Relaxed structures: TiAl3

In TiAl3, a fraction x of the Ti atoms was replaced by Sc. Every composition used one cell of 8 atoms with 2 of these sites, and the atoms and the lattice relaxed.

TiAl3 (Pm-3m), relaxed in LAK (VASP):
{"group": "Pm-3m", "cell": {"a": 3.971}, "sites": [["Al", "3c", 0, 0.5, 0.5], ["Ti", "1a", 0, 0, 0]]}

ScTiAl6 (Fm-3m), relaxed in r2SCAN (VASP):
{"group": "Fm-3m", "cell": {"a": 8.036}, "sites": [["Al", "24d", 0, 0.25, 0.25], ["Sc", "4a", 0, 0, 0], ["Ti", "4b", 0, 0, 0.5]]}

ScTiAl6 (Fm-3m), relaxed in PBEsol (VASP):
{"group": "Fm-3m", "cell": {"a": 8.02}, "sites": [["Al", "24d", 0, 0.25, 0.25], ["Sc", "4a", 0, 0, 0], ["Ti", "4b", 0, 0, 0.5]]}

ScTiAl6 (Fm-3m), relaxed in LDA (GPAW):
{"group": "Fm-3m", "cell": {"a": 7.944}, "sites": [["Al", "24d", 0, 0.25, 0.25], ["Sc", "4a", 0, 0, 0], ["Ti", "4b", 0, 0, 0.5]]}

ScTiAl6 (Fm-3m), relaxed in LAK (VASP):
{"group": "Fm-3m", "cell": {"a": 8.067}, "sites": [["Al", "24d", 0, 0.25, 0.25], ["Sc", "4a", 0, 0, 0], ["Ti", "4b", 0, 0, 0.5]]}

ScTiAl6 (Fm-3m), relaxed in TM (VASP):
{"group": "Fm-3m", "cell": {"a": 8.012}, "sites": [["Al", "24d", 0, 0.25, 0.25], ["Sc", "4a", 0, 0, 0], ["Ti", "4b", 0, 0, 0.5]]}

ScAl3 (Pm-3m), relaxed in r2SCAN (VASP):
{"group": "Pm-3m", "cell": {"a": 4.086}, "sites": [["Al", "3c", 0, 0.5, 0.5], ["Sc", "1a", 0, 0, 0]]}

ScAl3 (Pm-3m), relaxed in TM (VASP):
{"group": "Pm-3m", "cell": {"a": 4.07}, "sites": [["Al", "3c", 0, 0.5, 0.5], ["Sc", "1a", 0, 0, 0]]}
